Relaxed crystal structures

ZnSc8Hf7N16 (R-3m), relaxed in r2SCAN:
{"group": "R-3m", "cell": {"a": 6.369, "c": 31.166}, "sites": [["Zn", "3a", 0, 0, 0], ["Hf", "3b", 0, 0, 0.5], ["Hf", "18h", 0.5012, 0.4988, 0.2509], ["Sc", "9e", 0.5, 0, 0], ["Sc", "9d", 0.5, 0, 0.5], ["Sc", "6c", 0, 0, 0.2493], ["N", "6c", 0, 0, 0.124], ["N", "6c", 0, 0, 0.3755], ["N", "18h", 0.4974, 0.5026, 0.1246], ["N", "18h", 0.4996, 0.5004, 0.3762]]}

Y8ZnHf7N16 (R-3m), relaxed in r2SCAN:
{"group": "R-3m", "cell": {"a": 6.615, "c": 32.582}, "sites": [["Zn", "3a", 0, 0, 0], ["Hf", "3b", 0, 0, 0.5], ["Hf", "18h", 0.5015, 0.4985, 0.2505], ["Y", "9e", 0.5, 0, 0], ["Y", "9d", 0.5, 0, 0.5], ["Y", "6c", 0, 0, 0.249], ["N", "6c", 0, 0, 0.121], ["N", "6c", 0, 0, 0.3788], ["N", "18h", 0.4888, 0.5112, 0.1237], ["N", "18h", 0.5064, 0.4936, 0.378]]}

ZnSc8Hf3Zr4N16 (R3m), relaxed in r2SCAN:
{"group": "R3m", "cell": {"a": 6.393, "c": 31.279}, "sites": [["Zn", "3a", 0, 0, 0.0005], ["Zr", "3a", 0, 0, 0.4999], ["Hf", "9b", 0.5012, 0.4988, 0.251], ["Zr", "9b", 0.499, 0.501, 0.7491], ["Sc", "9b", 0.4999, 0.5001, 0.0002], ["Sc", "9b", 0.5001, 0.4999, 0.4999], ["Sc", "3a", 0, 0, 0.2495], ["Sc", "3a", 0, 0, 0.7506], ["N", "3a", 0, 0, 0.1253], ["N", "3a", 0, 0, 0.8765], ["N", "3a", 0, 0, 0.374], ["N", "3a", 0, 0, 0.624], ["N", "9b", 0.5004, 0.4996, 0.125], ["N", "9b", 0.5017, 0.4983, 0.8762], ["N", "9b", 0.4982, 0.5018, 0.3752], ["N", "9b", 0.5, 0.5, 0.6234]]}

CdSc8Hf3Zr4N16 (R3m), relaxed in r2SCAN:
{"group": "R3m", "cell": {"a": 6.42, "c": 31.469}, "sites": [["Cd", "3a", 0, 0, 0.0003], ["Zr", "3a", 0, 0, 0.4999], ["Hf", "9b", 0.5006, 0.4994, 0.2503], ["Zr", "9b", 0.4996, 0.5004, 0.7498], ["Sc", "9b", 0.5001, 0.4999, 0.0003], ["Sc", "9b", 0.5002, 0.4998, 0.4998], ["Sc", "3a", 0, 0, 0.2489], ["Sc", "3a", 0, 0, 0.7512], ["N", "3a", 0, 0, 0.1255], ["N", "3a", 0, 0, 0.8765], ["N", "3a", 0, 0, 0.3741], ["N", "3a", 0, 0, 0.6238], ["N", "9b", 0.4998, 0.5002, 0.1254], ["N", "9b", 0.5024, 0.4976, 0.8758], ["N", "9b", 0.4935, 0.5065, 0.3768], ["N", "9b", 0.5041, 0.4959, 0.6218]]}

ZnSc8Hf4Zr2N15 (I4/m), relaxed in r2SCAN:
{"group": "I4/m", "cell": {"a": 7.13, "c": 13.519}, "sites": [["Zn", "2a", 0, 0, 0], ["Hf", "8h", 0.1981, 0.3929, 0], ["Zr", "4e", 0, 0, 0.334], ["Sc", "16i", 0.2024, 0.4037, 0.3321], ["N", "2b", 0, 0, 0.5], ["N", "4e", 0, 0, 0.168], ["N", "8h", 0.3069, 0.101, 0], ["N", "16i", 0.1993, 0.3984, 0.1651]]}

ZnSc8Hf3Ti4N16 (R3m), relaxed in r2SCAN:
{"group": "R3m", "cell": {"a": 6.26, "c": 30.638}, "sites": [["Zn", "3a", 0, 0, 0.0036], ["Ti", "3a", 0, 0, 0.4971], ["Hf", "9b", 0.5003, 0.4997, 0.2502], ["Ti", "9b", 0.4998, 0.5002, 0.7501], ["Sc", "9b", 0.4988, 0.5012, 0.0024], ["Sc", "9b", 0.5014, 0.4986, 0.498], ["Sc", "3a", 0, 0, 0.2492], ["Sc", "3a", 0, 0, 0.751], ["N", "3a", 0, 0, 0.1225], ["N", "3a", 0, 0, 0.8751], ["N", "3a", 0, 0, 0.3779], ["N", "3a", 0, 0, 0.6249], ["N", "9b", 0.493, 0.507, 0.1238], ["N", "9b", 0.5038, 0.4962, 0.8741], ["N", "9b", 0.5021, 0.4979, 0.3779], ["N", "9b", 0.5012, 0.4988, 0.6238]]}

ZnSc8Hf6N15 (C2/m), relaxed in r2SCAN:
{"group": "C2/m", "cell": {"a": 5.512, "b": 9.547, "c": 13.139, "beta": 98.03}, "sites": [["Zn", "2a", 0, 0, 0], ["Sc", "4g", 0, 0.3333, 0], ["Hf", "4i", 0.3981, 0, 0.2], ["Hf", "8j", 0.401, 0.3343, 0.2], ["Sc", "4i", 0.8007, 0, 0.4023], ["Sc", "8j", 0.8008, 0.3333, 0.4024], ["N", "4i", 0.6986, 0, 0.1024], ["N", "8j", 0.702, 0.3321, 0.1024], ["N", "4i", 0.0992, 0, 0.2976], ["N", "8j", 0.099, 0.3333, 0.297], ["N", "2d", 0, 0.5, 0.5], ["N", "4h", 0, 0.1667, 0.5]]}

ZnSc8Hf3Zr4N16 (R-3m), relaxed in r2SCAN:
{"group": "R-3m", "cell": {"a": 6.389, "c": 31.305}, "sites": [["Zn", "3a", 0, 0, 0], ["Hf", "9e", 0.5, 0, 0], ["Zr", "3b", 0, 0, 0.5], ["Zr", "9d", 0.5, 0, 0.5], ["Sc", "6c", 0, 0, 0.2494], ["Sc", "18h", 0.5014, 0.4986, 0.2507], ["N", "6c", 0, 0, 0.1241], ["N", "6c", 0, 0, 0.3734], ["N", "18h", 0.4997, 0.5003, 0.1243], ["N", "18h", 0.4959, 0.5041, 0.3742]]}

ZnSc8Hf4Zr2N15 (C2/m), relaxed in r2SCAN:
{"group": "C2/m", "cell": {"a": 5.521, "b": 9.56, "c": 13.151, "beta": 98.02}, "sites": [["Zn", "2a", 0, 0, 0], ["Zr", "4g", 0, 0.333, 0], ["Sc", "4i", 0.3981, 0, 0.1995], ["Sc", "8j", 0.4009, 0.3356, 0.1995], ["Sc", "4i", 0.8007, 0, 0.3995], ["Hf", "8j", 0.7992, 0.3337, 0.399], ["N", "4i", 0.6935, 0, 0.1006], ["N", "8j", 0.7037, 0.3299, 0.1008], ["N", "4i", 0.1039, 0, 0.3014], ["N", "8j", 0.0986, 0.3314, 0.3021], ["N", "2d", 0, 0.5, 0.5], ["N", "4h", 0, 0.1683, 0.5]]}

ZnSc8Hf6N15 (C2/m), relaxed in PBEsol:
{"group": "C2/m", "cell": {"a": 5.477, "b": 9.483, "c": 13.044, "beta": 98.03}, "sites": [["Zn", "2a", 0, 0, 0], ["Hf", "4g", 0, 0.333, 0], ["Sc", "4i", 0.3982, 0, 0.1994], ["Sc", "8j", 0.4008, 0.3356, 0.1994], ["Sc", "4i", 0.8006, 0, 0.3992], ["Hf", "8j", 0.7993, 0.3337, 0.3989], ["N", "4i", 0.6908, 0, 0.099], ["N", "8j", 0.7044, 0.3288, 0.0992], ["N", "4i", 0.1027, 0, 0.3], ["N", "8j", 0.0988, 0.3319, 0.3008], ["N", "2d", 0, 0.5, 0.5], ["N", "4h", 0, 0.1675, 0.5]]}

ZnSc8Hf6N15 (R3m), relaxed in r2SCAN:
{"group": "R3m", "cell": {"a": 3.192, "c": 117.395}, "sites": [["Zn", "3a", 0, 0, 0.9844], ["Hf", "3a", 0, 0, 0.3427], ["Sc", "3a", 0, 0, 0.0324], ["Hf", "3a", 0, 0, 0.7212], ["Sc", "3a", 0, 0, 0.41], ["Hf", "3a", 0, 0, 0.0989], ["Sc", "3a", 0, 0, 0.788], ["Sc", "3a", 0, 0, 0.4763], ["Hf", "3a", 0, 0, 0.1653], ["Sc", "3a", 0, 0, 0.8545], ["Sc", "3a", 0, 0, 0.5428], ["Hf", "3a", 0, 0, 0.2318], ["Sc", "3a", 0, 0, 0.9207], ["Hf", "3a", 0, 0, 0.6094], ["Sc", "3a", 0, 0, 0.2987], ["N", "3a", 0, 0, 0.0009], ["N", "3a", 0, 0, 0.6879], ["N", "3a", 0, 0, 0.3769], ["N", "3a", 0, 0, 0.0655], ["N", "3a", 0, 0, 0.7547], ["N", "3a", 0, 0, 0.4431], ["N", "3a", 0, 0, 0.1321], ["N", "3a", 0, 0, 0.8212], ["N", "3a", 0, 0, 0.5095], ["N", "3a", 0, 0, 0.1986], ["N", "3a", 0, 0, 0.8876], ["N", "3a", 0, 0, 0.576], ["N", "3a", 0, 0, 0.2653], ["N", "3a", 0, 0, 0.9537], ["N", "3a", 0, 0, 0.6424]]}

ZnSc8Hf6N15 (R-3m), relaxed in r2SCAN:
{"group": "R-3m", "cell": {"a": 3.2, "c": 118.931}, "sites": [["Zn", "3a", 0, 0, 0], ["Hf", "6c", 0, 0, 0.6911], ["Sc", "6c", 0, 0, 0.0466], ["Hf", "6c", 0, 0, 0.4017], ["Sc", "6c", 0, 0, 0.7572], ["Sc", "6c", 0, 0, 0.1118], ["Hf", "6c", 0, 0, 0.4672], ["Sc", "6c", 0, 0, 0.8227], ["N", "6c", 0, 0, 0.0153], ["N", "6c", 0, 0, 0.3687], ["N", "6c", 0, 0, 0.7244], ["N", "6c", 0, 0, 0.0791], ["N", "6c", 0, 0, 0.4345], ["N", "6c", 0, 0, 0.7899], ["N", "6c", 0, 0, 0.1446], ["N", "3b", 0, 0, 0.5]]}
